Relaxed structures: Pt3In2 with Ga on 2 of 8 In sites

The cell and atoms relaxed within their starting symmetry. The learned potential PET-MAD chose the sites of any additives.

The crystal (Ga2In6Pt12), relaxed in r2SCAN:
{"group": "P-6m2", "cell": {"a": 5.593, "c": 13.461}, "sites": [["Ga", "1a", 0, 0, 0], ["Ga", "1c", "1/3", "2/3", 0], ["In", "1b", 0, 0, 0.5], ["In", "1f", "2/3", "1/3", 0.5], ["In", "2h", "1/3", "2/3", 0.3268], ["In", "2i", "2/3", "1/3", 0.159], ["Pt", "6n", 0.1659, 0.3318, 0.1461], ["Pt", "6n", 0.331, 0.1655, 0.3361]]}
